CuNiCrS4 (I222)

This crystal was modelled from Cu2CrS4 (I-42m; itself a constructed crystal) by replacing 50% of the Cu by Ni in an ordered pattern.

Method
The geometry is from r2SCAN+rVV10 (our DFT code, 500 eV cutoff) under symmetry constraints. Single-point runs followed with the hybrid HSE06 (our DFT code). Values from rVV10 (our DFT code) follow a separate relaxation.

Computing times, on virtual CPUs of a shared Intel Xeon server
Method | k-points | One run
r2SCAN+rVV10 (our DFT code) | 10×10×10 | 2.5 min on 2 CPUs
rVV10 (our DFT code) | 10×10×10 | 3.6 min on 1 CPU
TASK (VASP) | 10×10×10 | not given
r2SCAN (our DFT code) | 10×10×10 | 3.3 min on 1 CPU
HSE06 (our DFT code) | 10×10×10 | 1.8 min on 16 CPUs
PBEsol+DMFT (w2dynamics) | 8×8×8 | not given
One run is the wall time to compute the 7-atom cell from scratch, at fixed geometry with those k-points, plus any analysis of its bands, orbitals and charges, which differs between methods. DMFT's k-points and times are for primitive cells, which can have fewer atoms, and one run covers its bands and all the iterations of its loop.

The properties listed below are for a state with no moment on Cr or Ni. The formation energy's elemental references include the S8 molecule. HSE06 tends to make a metal's bands too wide and its moments too large, so a GGA is often nearer to measurement. The density of states is a broadened average over interpolated bands, and can be 20% or more from the value at the Fermi level itself.

Structure
{"space_group": "I222 (No. 23)", "abc_angstrom": [5.152, 5.219, 9.755], "angles": [90, 90, 90], "sites": [["S", "8k", 0.2584, 0.2727, 0.3727], ["Cr", "2a", 0, 0, 0], ["Ni", "2b", 0.5, 0, 0], ["Cu", "2d", 0, 0.5, 0]]}

Properties
Property | r2SCAN+rVV10 | HSE06 | rVV10
Formation energy (eV/atom) | −0.526 | n/a | −0.530
Volume per atom (Å³) | 18.73 | n/a | 19.39
Density of states within 0.4 eV of E_F (states/eV per atom) | 0.55 | 0.37 | 0.61

It has no band gap in r2SCAN+rVV10, and the states at the Fermi level are mainly S p and Ni d. It has none in HSE06 either. Dynamical mean-field theory (PBEsol+DMFT in w2dynamics; U = 4.5 eV and J = 0.7 eV on Cr d; U = 9.4 eV and J = 0.98 eV on Cu d; U = 8.5 eV and J = 0.93 eV on Ni d; a static U of 3 eV on S p) describes the paramagnet at 600 K. Such results depend on U and J, and some true Mott insulators stay metals. The paramagnet is a Fermi liquid. It has a mass enhancement of 1.4 and no large unscreened d moment.

Stability
At 0 K, r2SCAN+rVV10 finds no imaginary vibration at the zone centre. Its r2SCAN+rVV10 energy of mixing from Cu2CrS4 and Ni2CrS4 in the I-42m structure is +7 meV/atom.